Relaxed surfaces of C5Al12S8 (I-4)

Miller indices refer to the conventional cell with roughly a = 12.8 Å, c = 5.0 Å. A slab's termination, or an adsorbate's site, needn't be the most stable one. Unless it was free, the lattice is the bulk crystal's, which may come from another functional.

A (110) slab (24 Al, 10 C and 16 S atoms), relaxed in r2SCAN+rVV10 with the first 25 atoms held:
50
Lattice="5.0184 0 0 2.5092 8.9586 0 0 0 31.3973" pbc="T T F"
S 2.517 6.893 11.29
Al 3.804 4.941 11.907
C 2.54 3.432 12.066
Al 3.433 1.705 12.389
C 2.509 0 12.691
Al 5.943 7.254 12.993
C 5.049 5.526 13.316
Al 1.295 4.017 13.476
S 5.026 2.065 14.092
Al 1.585 0.302 14.396
S 2.502 7.558 14.757
Al 3.997 5.731 14.915
S 2.454 4.173 15.479
Al 3.531 2.224 15.919
C 2.478 0.625 16.123
Al 6.233 8.174 16.709
S 5.074 6.171 16.865
S 5.074 2.787 17.477
Al 1.214 0.785 17.633
C 2.478 8.334 18.218
Al 3.531 6.735 18.423
S 2.454 4.785 18.862
Al 3.997 3.227 19.426
S 2.502 1.401 19.585
Al 6.604 8.657 19.945
C 4.893 0.523 7.233
Al 0.945 1.954 7.497
S 2.457 6.164 7.722
Al 3.508 8.087 7.96
S 2.643 2.894 8.46
Al 3.645 0.727 8.662
Al 6.082 6.707 9.346
C 4.953 8.292 9.281
S 4.962 4.777 9.869
Al 1.481 3.258 10.482
S 5.008 1.419 10.648
Al 4.077 8.635 11.011
S 5 6.909 20.279
Al 6.299 4.934 20.844
C 5.017 3.457 21.046
Al 0.923 1.773 21.441
C 0.027 0.006 21.639
Al 3.407 7.236 22.055
C 2.502 5.514 22.295
Al 3.788 3.982 22.548
Al 3.6 0.268 22.828
S 2.442 2.106 23.174
Al 6.187 5.622 23.65
S 4.983 7.592 23.851
S 4.885 4.165 24.543

A (110) slab (24 Al, 10 C and 16 S atoms), relaxed in r2SCAN+rVV10:
50
Lattice="5.0184 0 0 2.5092 8.9586 0 0 0 31.2251" pbc="T T F"
S 5.02 2.816 6.764
Al 0.829 0.966 7.512
C 2.456 8.338 7.825
S 2.498 4.804 8.21
Al 3.406 6.824 8.193
Al 4.103 3.253 8.754
S 2.538 1.452 9.061
Al 6.581 8.67 9.485
S 5.082 6.855 9.751
Al 6.372 4.91 10.297
C 5.074 3.434 10.436
Al 0.94 1.712 10.83
C 0.006 0.017 11.18
Al 3.445 7.268 11.45
C 2.571 5.519 11.719
Al 3.842 4.012 11.863
S 2.536 2.08 12.536
Al 4.11 0.32 12.873
S 5.033 7.555 13.192
Al 6.53 5.719 13.323
S 4.982 4.17 13.887
Al 1.046 2.234 14.373
C 5.011 0.637 14.588
Al 3.742 8.17 15.139
S 2.582 6.164 15.281
S 2.582 2.794 15.944
Al 3.742 0.788 16.086
C 5.011 8.322 16.637
Al 6.064 6.725 16.852
S 4.982 4.788 17.338
Al 1.512 3.24 17.902
S 5.034 1.403 18.033
Al 4.11 8.638 18.353
S 2.536 6.878 18.69
Al 3.842 4.946 19.362
C 2.572 3.439 19.506
Al 3.445 1.69 19.775
C 5.025 8.942 20.045
Al 5.959 7.247 20.395
C 5.074 5.524 20.789
Al 1.353 4.048 20.928
S 5.082 2.104 21.474
Al 1.563 0.289 21.74
S 2.539 7.506 22.164
Al 4.103 5.706 22.471
Al 3.406 2.134 23.032
S 2.498 4.155 23.015
C 2.457 0.621 23.401
Al 5.848 7.993 23.714
S 5.02 6.143 24.461

A (512) slab (72 Al, 30 C and 48 S atoms), relaxed in r2SCAN+rVV10 with the first 50 atoms held:
150
Lattice="11.7013 0 0 -5.2445 19.4954 0 0 0 23.3259" pbc="T T F"
Al 8.573 2.554 10.491
Al 4.479 11.716 10.539
Al 2.996 5.466 10.596
Al 5.631 17.726 10.604
Al -2.242 8.922 10.739
C 0 0 10.804
Al 5.523 0.85 10.812
S 3.2 1.523 10.806
S 9.603 4.559 10.762
Al 6.656 7.335 10.789
S 4.296 7.492 10.824
C 7.49 9.07 10.8
C -0.994 10.444 10.765
S 2.151 11.999 10.795
C 5.301 13.491 10.782
S -3.075 14.97 10.768
S -0.002 16.461 10.808
S 3.266 17.977 10.791
S 6.388 3.001 10.878
C 1.116 5.985 10.869
Al 7.202 13.215 10.907
Al 0.904 9.979 11.03
Al 2.183 15.887 11.03
Al -3.345 19.065 11.043
Al 0.18 4.257 11.069
Al 11.338 1.211 12.305
Al -1.514 11.544 12.257
Al 0.789 7.221 12.369
Al 4.61 14.456 12.361
C 0.459 2.986 12.548
S 3.784 4.465 12.533
S -0.484 13.549 12.527
Al -0.628 17.912 12.505
C 0.621 19.435 12.53
S 9.01 1.494 12.561
S 6.856 5.956 12.574
S -1.576 7.472 12.556
C 1.614 8.991 12.57
Al 7.137 9.841 12.577
S 4.815 10.514 12.572
S 8.002 11.992 12.644
C 2.73 14.976 12.635
Al -3.431 16.325 12.554
S 5.91 16.483 12.589
C -2.597 18.06 12.565
Al 2.36 2.71 12.672
Al 9.042 5.382 12.795
Al 3.514 8.56 12.808
Al 1.795 13.248 12.835
Al 2.518 18.969 12.796
S 9.779 3.895 6.228
S 0.02 16.605 7.033
S 3.26 18.177 7.03
S 0.009 0.029 7.133
S 6.426 3.006 7.133
S 1.088 6.077 7.121
S 7.48 9.103 7.109
S 5.29 13.528 7.13
C 3.338 1.549 7.329
C -0.994 10.586 7.297
Al 0.87 10.686 7.294
C 2.304 11.858 7.289
C -3.239 15.078 7.308
Al -0.152 4.273 7.368
C 4.258 7.541 7.367
Al 7.486 13.545 7.437
Al 6.084 7.38 7.503
Al -1.961 9.05 7.483
Al 2.211 0.116 7.582
Al 8.61 2.546 7.551
Al -1.4 15.028 7.557
Al 3.404 5.924 7.729
Al 4.106 11.604 7.664
Al 5.244 17.618 7.687
Al 5.124 1.147 7.752
Al 1.735 13.097 8.576
Al 2.928 2.778 8.69
Al 3.925 8.805 8.766
Al -3.924 16.048 8.787
S 7.092 5.946 8.944
Al -0.11 17.756 8.914
Al 2.646 19.349 8.871
C 9.11 1.454 9.01
S 0.546 2.988 9.038
C 3.717 4.524 9.012
S -1.647 7.377 8.97
S 1.615 8.971 9.009
Al -1.291 11.384 9.023
S 8.047 11.982 9.046
S -0.443 13.529 8.988
S 2.734 15.099 8.956
C 5.945 0.016 9.063
Al 5.631 4.179 9.058
C 4.878 10.49 9.052
C 5.896 16.5 9.076
S -2.546 17.984 9.073
Al 10.992 0.929 9.228
Al 4.987 14.732 9.249
Al 0.572 6.96 9.279
Al 6.757 10.051 9.251
Al 5.307 0.967 14.083
Al 1.251 10.22 14.073
Al -0.223 3.832 14.216
Al 2.418 16.166 14.184
S 11.684 0.025 14.32
S 6.401 2.994 14.297
S 1.1 5.954 14.344
Al 6.284 7.4 14.34
C 4.298 7.525 14.31
C 7.451 8.975 14.306
C 2.114 11.952 14.342
C 3.194 17.948 14.328
Al -2.986 18.883 14.336
C 9.589 4.407 14.359
Al 3.416 5.783 14.388
S -1.094 10.447 14.357
Al 4.004 11.731 14.446
S 5.458 13.41 14.394
S -3.244 14.927 14.397
S 0.076 16.479 14.367
S 3.154 1.544 14.456
Al 9.324 8.483 14.649
Al -1.057 14.452 14.618
Al 5.097 17.607 14.619
Al 8.662 2.713 14.725
Al 9.275 5.749 15.686
Al 3.71 8.622 15.711
Al 7.025 10.234 15.653
Al 1.32 13.102 15.698
Al 2.822 19.29 15.666
Al 5.704 4.364 15.833
Al 0.139 7.409 15.804
Al 4.859 15.04 15.871
Al -3.979 16.632 15.885
C 8.976 1.388 16.038
Al 10.822 1.423 15.996
C -1.67 7.422 16.042
Al -1.627 12.025 16.027
C 5.842 16.577 16.026
Al -0.899 17.86 15.962
C -2.711 18.001 16.012
C -0.469 13.449 16.108
S 5.81 0.05 16.225
S 0.485 3.088 16.227
S 7.007 6.093 16.244
S 3.651 4.671 16.317
S 1.594 9.076 16.288
S 4.817 10.488 16.317
S 2.637 14.947 16.262
S 8.166 11.515 16.986

A (100) slab (24 Al, 10 C and 16 S atoms), relaxed in r2SCAN+rVV10 with the first 25 atoms held:
50
Lattice="5.0184 0 0 0 12.6693 0 0 0 28.3307" pbc="T T F"
C 4.988 2.869 11.396
Al 3.804 9.274 11.697
S 2.502 0.47 11.862
Al 1.488 7.044 11.891
C 0.031 10.684 12.28
Al 3.723 4.049 12.35
Al 1.214 2.286 12.806
C 2.54 8.32 12.877
S 5.011 5.865 13.295
Al 3.997 11.96 13.265
Al 1.295 9.73 13.46
C 2.478 3.466 13.761
S 0.056 0.98 14.333
Al 3.433 7.327 14.327
Al 1.585 4.916 14.754
S 2.454 11.257 14.766
Al 3.531 2.48 15.036
S 0.008 8.786 15.276
C 2.509 6.335 15.746
S 0.008 3.884 16.215
Al 3.531 10.189 16.455
S 2.454 1.413 16.726
Al 1.585 7.754 16.738
Al 3.433 5.343 17.165
S 0.056 11.689 17.158
S 2.564 12.198 6.898
Al 1.349 0.639 8.325
Al 3.686 11.575 8.695
S 2.5 2.522 8.835
C 0.006 0.002 9.489
S 2.498 10.117 9.841
Al 1.251 3.721 10.309
Al 4.082 1.454 10.42
S 0.003 7.801 10.422
S 2.636 5.371 10.728
Al 0.956 11.529 10.829
C 2.465 9.212 17.728
Al 4.253 0.966 18.043
Al 1.398 2.948 18.149
S 0.011 6.788 18.213
Al 1.046 10.213 18.591
C 2.583 4.412 18.663
Al 3.665 8.594 19.136
C 0.071 2.114 19.196
Al 4.042 3.601 19.707
Al 1.473 5.523 19.751
C 4.903 9.764 20.019
Al 0.88 8.487 20.845
S 2.658 7.26 20.879
S 0.015 4.917 21.264

A (101) slab (36 Al, 15 C and 24 S atoms), relaxed in r2SCAN+rVV10 with the first 27 atoms held:
75
Lattice="9.3033 0 0 0.6768 9.2787 0 0 0 27.5936" pbc="T T F"
S 5.946 6.867 11.302
S 2.668 1.839 11.626
Al 7.911 0.643 11.839
C 9.37 6.001 12.035
C 6.007 0.852 12.303
Al 2.568 9.099 12.569
S 3.376 5.068 12.65
Al 8.875 4.238 12.776
Al 5.784 8.499 12.941
C 0 0 13.063
S 6.634 4.239 13.372
Al 9.44 7.422 13.4
Al 2.417 3.216 13.533
Al 5.92 2.118 13.751
C 3.99 8.442 13.765
C 0.593 3.262 14.148
Al 3.509 6.649 14.274
Al 9.345 1.393 14.445
S 7.317 7.444 14.486
S 4.004 2.384 14.927
S 1.347 6.555 15.23
Al 3.541 0.171 15.442
Al 6.761 5.317 15.36
S 7.275 1.461 15.576
Al 0.406 4.391 15.758
S 4.593 5.608 15.968
S 1.314 0.58 16.291
S 3.806 3.112 6.811
Al 9.204 1.677 7.561
C 7.421 2.056 7.64
S 3.747 6.637 7.811
C 1.971 7.058 7.764
Al 3.335 1.361 8.036
Al 6.45 0.666 8.429
Al 0.983 5.562 8.353
C 1.444 1.178 8.493
Al 3.64 4.396 8.63
S 7.974 5.566 8.557
Al 1.61 8.593 8.838
Al 7.233 3.418 8.937
C 4.669 0.386 9.101
C 1.93 4.415 9.567
Al 4.77 7.863 9.574
S 8.683 8.652 9.757
Al 1.348 2.62 9.875
S 5.318 3.689 10.113
Al 8.109 6.554 10.671
S 2.736 7.816 10.708
Al 4.901 1.465 10.786
S 8.569 2.746 10.91
Al 1.768 5.634 11.113
Al 7.201 8.644 16.511
C 8.025 4.776 16.7
C 5.301 8.913 17.004
Al 1.157 7.838 17.187
S 2.036 3.842 17.345
Al 7.461 3.009 17.355
Al 4.579 7.178 17.61
C 8.621 8.045 17.751
S 5.224 3.018 17.922
Al 1.034 2.032 18.178
Al 8.069 6.166 18.164
C 2.635 7.065 18.323
Al 4.734 0.885 18.513
C 8.526 2.042 18.772
Al 7.704 0.276 18.984
Al 2.169 5.306 19.149
S 5.991 6.34 19.198
Al 2.949 8.438 19.496
S 2.623 1.26 19.766
Al 5.467 4.221 19.891
S 9.311 5.348 20.008
Al 7.967 3.415 20.062
S 5.939 0.367 20.315
S 3.435 4.462 20.781
